Relaxed surfaces of Si2ZrSPTa (P4/nmm)

Miller indices refer to the conventional cell with roughly a = 3.5 Å, c = 16.0 Å. A slab's termination, or an adsorbate's site, needn't be the most stable one. Unless it was free, the lattice is the bulk crystal's, which may come from another functional.

A (001) slab (2 P, 2 S, 4 Si, 2 Ta and 2 Zr atoms), relaxed in r2SCAN with the first 4 atoms held:
12
Lattice="3.497 0 0 0 3.497 0 0 0 28.9761" pbc="T T F"
Ta 2.623 2.623 12.427
P 0.874 0.874 13.311
S 2.623 2.623 15.179
Zr 0.874 0.874 16.116
P 2.623 2.623 7.484
Ta 0.874 0.874 8.409
Si 2.623 0.874 10.397
Si 0.874 2.623 10.397
Si 2.623 0.874 18.331
Si 0.874 2.623 18.331
Zr 2.623 2.623 20.514
S 0.874 0.874 21.515

A (112) slab (10 P, 10 S, 20 Si, 10 Ta and 10 Zr atoms), relaxed in r2SCAN:
60
Lattice="4.9455 0 0 0 16.5983 0 0 0 25.5974" pbc="T T F"
S 0 1.871 7.596
P 2.473 9.588 7.628
Zr 2.473 1.071 7.713
Si 1.253 6.822 8.007
Si 3.692 6.822 8.007
Ta 0 9.184 7.957
Si 1.233 15.151 7.973
Si 3.713 15.151 7.973
S 0 11.815 8.165
P 2.473 3.77 8.355
Zr 2.473 12.62 8.589
Ta 0 4.442 8.788
Zr 0 0.302 9.888
Ta 2.473 8.364 10.004
S 2.473 1.203 10.199
P 0 9.22 10.291
Si 1.24 14.405 10.346
Si 3.706 14.405 10.346
Si 1.229 6.086 10.425
Si 3.717 6.086 10.425
S 2.473 11.036 10.649
P 0 2.932 10.752
Zr 0 11.908 10.917
Ta 2.473 3.762 11.013
Ta 0 7.635 12.29
Zr 2.473 16.111 12.266
S 0 0.423 12.523
P 2.473 8.528 12.53
Si 1.24 5.352 12.799
Si 3.705 5.352 12.799
Si 1.23 13.651 12.799
Si 3.716 13.651 12.799
P 2.473 2.176 13.067
S 0 10.281 13.074
Ta 0 3.069 13.308
Zr 2.473 11.191 13.332
Ta 2.473 6.942 14.585
Zr 0 15.394 14.681
P 0 7.772 14.846
S 2.473 16.266 14.949
Si 1.229 4.618 15.173
Si 3.717 4.618 15.173
P 0 1.484 15.306
Si 1.24 12.897 15.252
Si 3.706 12.897 15.252
S 2.473 9.501 15.399
Ta 2.473 2.34 15.593
Zr 0 10.402 15.71
Ta 0 6.262 16.809
Zr 2.473 14.683 17.009
P 2.473 6.934 17.242
S 0 15.488 17.432
Ta 0 1.52 17.641
Si 1.253 3.882 17.591
Si 3.692 3.882 17.591
Si 1.233 12.151 17.624
Si 3.713 12.151 17.624
Zr 2.473 9.633 17.884
P 2.473 1.116 17.97
S 0 8.833 18.001

A (111) slab (10 P, 10 S, 20 Si, 10 Ta and 10 Zr atoms), relaxed in r2SCAN:
60
Lattice="4.9455 0 0 2.4728 16.0362 0 0 0 27.216" pbc="T T F"
S 4.961 2.542 7.812
Si 5.929 7.638 7.773
Zr 2.487 1.79 8.05
P 2.52 4.65 8.22
Si 3.712 15.352 8.615
Si 6.191 15.357 8.609
Ta 5 5.184 8.687
P 4.876 9.769 8.921
Ta 2.386 9.292 9.313
S 2.474 12.005 9.257
Zr 4.948 12.923 9.548
Si 3.715 7.089 9.886
Si 1.266 7.04 10.037
Zr 4.952 1.287 10.293
S 2.478 2.217 10.481
P 4.957 3.991 10.794
Ta 2.481 4.858 10.927
Si 3.714 14.92 11.069
Si 6.182 14.921 11.068
Ta 4.952 8.888 11.524
P 2.474 9.755 11.685
S 4.947 11.619 11.788
Zr 2.474 12.525 11.961
Si 1.235 6.683 12.421
Si 3.712 6.694 12.38
Zr 2.475 0.836 12.762
S 4.949 1.768 12.905
P 2.48 3.586 13.182
Ta 4.946 4.487 13.301
Si 3.704 14.511 13.608
Si 6.187 14.511 13.608
Ta 2.472 8.499 13.915
P 4.939 9.4 14.034
S 2.469 11.218 14.311
Zr 4.943 12.15 14.454
Si 1.238 6.302 14.795
Si 3.706 6.292 14.836
Zr 4.944 0.461 15.255
S 2.472 1.366 15.428
P 4.945 3.23 15.531
Ta 2.466 4.098 15.692
Si 3.709 14.101 16.148
Si 6.177 14.102 16.147
Ta 4.937 8.127 16.289
P 2.461 8.995 16.422
S 4.94 10.768 16.735
Zr 2.466 11.699 16.923
Si 1.207 5.946 17.179
Si 3.703 5.897 17.33
Zr 2.47 0.063 17.668
Ta 5.032 3.694 17.903
S 4.945 0.981 17.959
P 2.543 3.216 18.295
Ta 2.418 7.802 18.529
Si 3.7 13.664 18.607
Si 6.179 13.67 18.601
P 4.899 8.336 18.996
Zr 4.931 11.196 19.166
Si 1.489 5.348 19.443
S 2.457 10.443 19.404

A (111) slab (10 P, 10 S, 20 Si, 10 Ta and 10 Zr atoms), relaxed in r2SCAN with the first 24 atoms held:
60
Lattice="4.9455 0 0 2.4728 16.0362 0 0 0 26.9042" pbc="T T F"
Si 1.236 7.065 11.165
Si 3.709 7.065 11.165
Zr 4.946 1.232 11.506
S 2.473 2.157 11.65
P 4.946 4.003 11.938
Ta 2.473 4.876 12.075
Si 3.709 14.892 12.386
Si 6.182 14.892 12.386
Ta 4.946 8.872 12.698
P 2.473 9.745 12.834
S 4.946 11.591 13.123
Zr 2.473 12.516 13.267
Si 1.236 6.684 13.608
Si 3.709 6.684 13.608
Zr 2.473 0.851 13.949
S 4.946 1.776 14.093
P 2.473 3.622 14.382
Ta 4.946 4.495 14.518
Si 3.709 14.511 14.83
Si 6.182 14.511 14.83
Ta 2.473 8.491 15.141
P 4.946 9.364 15.278
S 2.473 11.21 15.566
Zr 4.946 12.135 15.71
Si 3.707 15.659 7.5
Si 6.184 15.659 7.5
P 2.473 10.082 7.827
S 4.946 12.369 8.081
Ta 4.946 9.757 8.208
Zr 2.473 13.238 8.376
Si 1.256 7.424 8.649
Si 3.69 7.424 8.649
Zr 2.473 1.671 9.101
S 4.946 2.599 9.109
P 2.473 4.485 9.437
Ta 4.946 5.203 9.778
Si 3.703 15.28 9.868
Si 6.188 15.28 9.868
Ta 2.473 9.249 10.37
P 4.946 10.148 10.512
S 2.473 11.966 10.641
Zr 4.946 12.882 10.771
Si 1.231 6.307 16.089
Si 3.715 6.307 16.089
Zr 4.946 0.467 16.406
S 2.473 1.425 16.517
P 4.946 3.212 16.702
Ta 2.473 4.119 16.856
Si 3.713 14.122 17.417
Si 6.178 14.122 17.417
Ta 4.946 8.171 17.456
P 2.473 8.906 17.783
Zr 2.473 11.657 17.997
S 4.946 10.882 18.217
Si 1.25 5.93 18.584
Si 3.696 5.93 18.584
Zr 2.473 0.295 18.709
Ta 4.946 3.657 18.99
S 4.946 0.899 19.174
P 2.473 3.079 19.332

A (113) slab (10 P, 10 S, 20 Si, 10 Ta and 10 Zr atoms), relaxed in r2SCAN with the first 24 atoms held:
60
Lattice="4.9455 0 0 2.4728 17.495 0 0 0 25.5552" pbc="T T F"
S 2.473 9.925 10.906
Zr 4.946 15.828 10.94
Si 3.709 13.301 11.122
Si 6.182 13.301 11.122
Zr 4.946 10.774 11.304
S 2.473 16.677 11.337
Ta 4.946 6.385 11.979
P 2.473 0.874 12.129
Si 1.236 4.029 12.241
Si 3.709 4.029 12.241
P 2.473 7.185 12.354
Ta 4.946 1.674 12.504
S 4.946 8.877 13.146
Zr 2.473 14.78 13.179
Si 3.709 12.252 13.361
Si 6.182 12.252 13.361
Zr 2.473 9.725 13.543
S 4.946 15.628 13.576
Ta 2.473 5.336 14.218
P 2.473 17.32 14.368
Si 1.236 2.981 14.481
Si 3.709 2.981 14.481
P 4.946 6.136 14.593
Ta 2.473 0.625 14.743
P 2.473 3.281 7.703
Si 1.265 6.16 7.674
Si 3.681 6.16 7.674
P 2.473 8.992 7.677
Ta 4.946 8.502 7.922
Ta 4.946 3.742 8.204
S 4.946 11.046 8.557
Si 3.715 14.314 8.833
Si 6.176 14.314 8.833
Zr 2.473 16.791 8.846
S 2.473 0.11 8.879
Zr 2.473 11.757 9.087
P 4.946 1.897 9.849
Ta 2.473 7.41 9.844
Si 1.235 5.097 9.999
Si 3.711 5.097 9.999
P 4.946 8.224 10.242
Ta 2.473 2.698 10.262
S 2.473 7.751 15.35
Zr 4.946 13.711 15.496
Si 3.71 11.136 15.654
Si 6.181 11.136 15.654
Zr 4.946 8.601 15.775
S 2.473 14.538 15.929
Ta 4.946 4.408 16.336
Ta 2.473 17.182 16.709
Si 1.26 1.984 16.831
Si 3.686 1.984 16.831
P 2.473 4.997 16.842
P 4.946 16.759 17.001
Zr 2.473 12.555 17.628
Zr 2.473 7.54 17.844
S 4.946 6.738 17.866
Si 3.716 10.042 17.894
Si 6.175 10.042 17.894
S 4.946 13.365 18.081

A (102) slab (8 P, 8 S, 16 Si, 8 Ta and 8 Zr atoms), relaxed in r2SCAN:
48
Lattice="3.497 0 0 0 17.3194 0 0 0 27.0497" pbc="T T F"
S 2.623 0.582 7.471
P 2.623 8.759 7.588
Si 2.623 14.051 7.776
Si 2.623 5.282 7.864
Zr 0.874 16.329 8.647
Zr 2.623 11.323 8.668
Ta 0.874 7.314 8.792
Ta 2.623 2.735 8.863
Si 0.874 13.455 9.348
Si 0.874 4.704 9.456
S 0.874 9.794 9.86
P 0.874 1.405 10.022
P 2.623 7.422 10.727
S 2.623 16.334 10.674
Si 2.623 4.063 11.128
Si 2.623 12.722 11.071
Ta 2.623 1.481 11.949
Ta 0.874 5.921 11.949
Zr 2.623 9.987 11.862
Zr 0.874 14.763 11.945
Si 0.874 3.361 12.719
Si 0.874 12.031 12.695
S 0.874 8.435 13.112
P 0.874 17.293 13.148
P 2.623 6.048 13.902
S 2.623 14.906 13.937
Si 2.623 2.661 14.331
Si 2.623 11.31 14.355
Ta 2.623 0.101 15.101
Ta 0.874 4.54 15.101
Zr 2.623 8.579 15.104
Zr 0.874 13.354 15.188
Si 0.874 1.959 15.922
Si 0.874 10.62 15.979
P 0.874 15.92 16.323
S 0.874 7.007 16.376
P 2.623 4.617 17.028
S 2.623 13.547 17.189
Si 2.623 1.318 17.594
Si 2.623 9.886 17.701
Ta 0.874 3.286 18.187
Ta 2.623 16.027 18.257
Zr 2.623 7.012 18.403
Zr 0.874 12.018 18.382
Si 0.874 0.74 19.186
Si 0.874 9.291 19.273
P 0.874 14.582 19.462
S 0.874 5.439 19.579

A (214) slab (16 P, 16 S, 32 Si, 16 Ta and 16 Zr atoms), relaxed in r2SCAN:
96
Lattice="7.8196 0 0 3.1278 17.0346 0 0 0 26.6851" pbc="T T F"
S 3.507 16.417 7.46
P 2.033 8.367 7.575
Si 1.314 3.08 7.708
Si 2.811 11.714 7.886
Zr 2.575 0.524 8.111
Ta 4.146 9.365 8.35
Si 3.53 3.28 8.589
Zr 2.061 5.755 8.55
Si 5.12 11.841 8.556
S 5.041 0.06 8.818
S 4.394 6.783 8.84
P 6.627 9.071 8.82
Ta 3.677 14.171 8.756
P 5.966 14.945 9.022
Si 5.839 3.58 9.221
Si 7.408 12.125 9.205
Zr 7.405 1.173 9.306
Ta 8.957 9.984 9.431
Si 8.228 3.898 9.864
Zr 6.629 6.292 10.008
Si 9.743 12.48 10.011
Ta 8.166 14.665 10.179
S 8.999 7.392 10.36
S 1.916 0.64 10.485
P 10.535 15.71 10.471
P 3.481 9.45 10.593
Si 2.741 4.163 10.737
Zr 4.318 1.772 10.831
Si 4.295 12.681 10.805
Ta 5.858 10.528 10.905
Si 5.1 4.427 11.443
Zr 3.539 6.811 11.431
Si 6.653 12.962 11.499
Ta 5.078 15.176 11.534
S 5.881 7.957 11.85
S 6.656 1.224 11.884
P 8.213 9.971 11.879
P 7.415 16.255 11.929
Si 7.419 4.749 12.217
Si 8.983 13.271 12.247
Zr 1.156 2.413 12.282
Ta 2.715 11.121 12.32
Zr 8.221 7.375 12.928
Si 1.954 5.029 12.972
Si 3.515 13.563 12.984
Ta 9.779 15.726 12.968
S 3.514 1.803 13.346
S 2.742 8.535 13.339
P 5.089 10.52 13.348
P 4.294 16.852 13.337
Si 4.301 5.309 13.713
Ta 7.425 11.646 13.717
Si 5.868 13.809 13.701
Zr 5.854 2.963 13.757
Zr 5.099 7.925 14.403
Si 8.221 14.101 14.438
Ta 6.668 16.251 14.366
Si 6.657 5.589 14.468
P 5.862 0.367 14.806
S 8.195 2.381 14.835
S 7.42 9.114 14.801
P 9.788 11.117 14.756
Si 1.155 5.911 15.242
Ta 4.305 12.196 15.151
Si 2.73 14.411 15.186
Zr 2.717 3.527 15.254
Ta 3.526 16.844 15.78
Si 3.514 6.174 15.948
Zr 1.938 8.566 15.854
Si 5.089 14.691 15.88
P 2.775 0.888 16.092
S 4.339 9.697 16.2
P 6.668 11.662 16.214
S 5.076 2.946 16.325
Ta 9.037 12.707 16.506
Zr 7.446 4.045 16.677
Si 7.46 14.892 16.674
Si 5.847 6.44 16.821
Ta 5.118 0.354 17.255
Zr 6.67 9.164 17.379
Si 8.236 6.758 17.464
Si 9.795 15.247 17.48
P 3.417 12.428 17.663
S 1.862 3.555 17.845
P 7.449 1.267 17.865
S 9.035 10.278 17.867
Ta 5.707 13.201 17.929
Zr 4.195 4.583 18.135
Si 2.726 7.058 18.096
Si 4.264 15.532 18.129
Ta 2.109 0.972 18.335
Zr 3.68 9.813 18.574
Si 6.573 15.658 18.799
Si 4.941 7.258 18.977
P 4.223 1.971 19.111
S 5.877 10.956 19.226

A (213) slab (14 P, 14 S, 28 Si, 14 Ta and 14 Zr atoms), relaxed in r2SCAN:
84
Lattice="7.8196 0 0 -1.5639 16.5244 0 0 0 25.9584" pbc="T T F"
S 5.065 14.416 7.342
Si 7.556 1.492 7.959
Si 6.66 9.945 8.118
P 0.478 6.838 8.172
Zr -0.56 15.47 8.151
Ta 5.281 12.184 8.549
Si 1.187 9.979 8.73
P -0.246 12.732 8.818
S 1.906 14.948 8.817
Si 1.951 1.625 8.853
Zr 0.493 4.069 8.99
Ta 2.57 7.726 9.048
S 2.809 5.092 9.373
Si 3.525 10.253 9.422
Zr 4.268 16.023 9.391
Si 4.27 1.889 9.514
P 5.044 7.254 9.527
Ta 1.947 12.405 9.945
Si 6.655 2.129 10.183
Ta -0.453 8.234 10.163
Si 5.839 10.387 10.364
P 4.284 13.45 10.361
Zr 5.056 4.496 10.491
S -1.214 15.379 10.524
S -0.386 5.56 10.908
Zr 1.184 16.467 10.971
Si 1.167 2.319 11.066
Si 0.4 10.602 11.08
P 1.933 7.607 11.3
Ta -1.181 12.803 11.344
Ta 4.321 8.651 11.679
Si 3.533 2.529 11.8
Si 2.741 10.813 11.837
P 1.152 13.841 11.832
Zr 1.964 4.901 11.955
S 3.529 15.847 11.955
Zr 7.406 0.452 12.483
S 4.311 6.024 12.461
Si 5.861 2.781 12.581
P 6.642 7.998 12.627
Si 5.075 11.053 12.618
Ta 3.541 13.203 12.786
Ta 1.15 9.094 13.173
Si -0.383 11.244 13.34
P 5.869 14.299 13.332
Si 0.395 2.992 13.377
Zr 6.669 5.321 13.476
S 0.38 16.272 13.497
Zr 4.292 0.871 14.004
S 1.163 6.45 14.003
P 3.54 8.456 14.126
Si 1.951 11.484 14.122
Si 2.723 3.243 14.158
Ta 0.37 13.646 14.279
Ta 5.873 9.494 14.615
P 2.759 14.69 14.659
Si 5.088 3.453 14.892
Si 4.292 11.695 14.879
Zr 3.508 5.83 14.987
S 6.641 0.213 15.05
S 5.906 6.918 15.435
Zr 1.199 1.277 15.467
P 0.408 8.847 15.597
Si 6.672 11.91 15.594
Si 7.42 3.644 15.776
Ta 5.145 14.063 15.795
Ta 2.745 9.892 16.014
Si 1.985 3.884 16.444
P -0.353 15.043 16.431
Si 1.167 12.044 16.537
S 3.446 0.681 16.586
Zr 0.424 6.274 16.567
Ta 2.121 14.571 16.911
Zr 5.763 1.704 16.969
Si 4.305 4.147 17.106
S 2.785 7.349 17.141
P 4.938 9.565 17.14
Si 3.504 12.318 17.228
Ta -0.59 10.113 17.409
Zr 5.251 6.827 17.808
Si 5.852 12.352 17.84
P 4.214 15.459 17.786
Si 6.519 4.281 18
S -0.373 7.881 18.617

A (101) slab (6 P, 6 S, 12 Si, 6 Ta and 6 Zr atoms), relaxed in r2SCAN:
36
Lattice="3.497 0 0 0 16.2257 0 0 0 25.5949" pbc="T T F"
S 2.623 2.571 7.332
Si 0.874 6.801 8.441
Si 2.623 15.173 8.424
Ta 2.623 4.803 8.465
Zr 0.874 1.299 8.862
P 2.623 10.009 9.104
P 0.874 3.805 9.842
Zr 2.623 12.705 9.783
Si 0.874 14.905 10.086
Si 2.623 6.737 10.17
Ta 0.874 8.804 10.528
S 2.623 1.692 10.867
S 0.874 11.464 11.24
Ta 2.623 4.368 11.657
Si 0.874 6.393 11.923
Si 2.623 14.517 11.931
Zr 0.874 0.442 12.414
P 2.623 9.294 12.45
P 0.874 3.163 13.145
Zr 2.623 12.015 13.181
Si 2.623 6.064 13.671
Si 0.874 14.166 13.664
Ta 0.874 8.089 13.938
S 2.623 0.993 14.355
S 0.874 10.765 14.728
Ta 2.623 3.653 15.066
Si 0.874 5.72 15.425
Si 2.623 13.778 15.509
P 2.623 8.652 15.753
Zr 0.874 15.978 15.811
P 0.874 2.448 16.491
Zr 2.623 11.158 16.733
Ta 0.874 7.654 17.13
Si 2.623 5.656 17.154
Si 0.874 13.51 17.171
S 0.874 9.886 18.263

A (213) slab (14 P, 14 S, 28 Si, 14 Ta and 14 Zr atoms), relaxed in r2SCAN:
84
Lattice="7.8196 0 0 -1.5639 16.5244 0 0 0 26.0963" pbc="T T F"
P 5.186 7.28 7.555
Si 6.667 2.327 8.082
S -1.162 15.263 8.11
Si 5.916 10.562 8.203
Zr 5.238 4.69 8.363
Ta -0.52 8.186 8.447
S -0.276 5.623 8.764
Si 1.136 2.325 8.856
P 1.96 7.813 8.881
Si 0.432 10.619 8.853
Zr 1.002 16.321 8.898
Ta -1.016 12.935 9.252
Si 3.485 2.614 9.435
Ta 4.275 8.709 9.568
Si 2.718 10.853 9.558
P 1.274 13.678 9.598
S 3.444 15.792 9.6
Zr 1.954 4.989 9.864
Zr 7.367 0.385 10.133
Si 5.888 2.802 10.312
S 4.311 6.059 10.313
Si 5.048 11.128 10.382
P 6.618 8.054 10.69
Ta 3.467 13.288 10.731
Si 0.387 3.003 11.109
Ta 1.183 9.102 11.081
P 5.841 14.28 11.075
Si -0.389 11.252 11.162
Zr 6.662 5.377 11.339
S 0.347 16.255 11.286
Zr 4.293 0.861 11.685
S 1.201 6.483 11.845
Si 2.746 3.222 11.853
Si 1.96 11.479 11.913
P 3.539 8.465 12.016
Ta 0.384 13.67 12.107
Ta 5.846 9.56 12.548
P 2.714 14.742 12.605
S 6.634 0.202 12.689
Si 5.072 3.431 12.655
Si 4.291 11.702 12.683
Zr 3.55 5.776 12.836
Zr 1.142 1.329 13.261
Si 7.44 3.673 13.441
S 5.877 6.902 13.407
Si 6.657 11.927 13.414
P 0.414 8.887 13.491
Ta 5.102 14.069 13.549
Ta 2.743 9.959 13.989
P -0.411 15.164 14.081
Si 1.946 3.883 14.243
Si 1.167 12.15 14.183
S 3.491 0.621 14.252
Zr 0.399 6.244 14.412
Zr 5.85 1.727 14.758
S 2.781 7.375 14.81
Si 3.517 12.377 14.934
Si 4.305 4.101 14.987
P 5.106 9.349 15.022
Ta 1.945 14.527 15.015
Ta -0.339 10.342 15.366
P 4.33 15.575 15.407
Si 5.9 12.501 15.714
S 0.381 1.046 15.783
Si 6.623 4.303 15.784
Zr 5.144 6.719 15.963
Zr 2.738 2.116 16.232
S -0.317 7.837 16.496
P 1.854 9.951 16.498
Si 0.41 12.776 16.539
Ta -1.147 14.92 16.528
Si 1.207 4.491 16.661
Ta 4.144 10.694 16.845
Si 3.556 4.78 17.24
Zr 2.126 7.308 17.198
Si 2.696 13.01 17.243
P 1.168 15.816 17.215
S 4.967 1.482 17.332
Ta 3.648 15.443 17.649
Zr 7.273 2.415 17.734
Si 5.032 13.067 17.893
Si 5.844 4.778 18.014
S 4.29 8.366 17.986
P 5.761 16.349 18.541
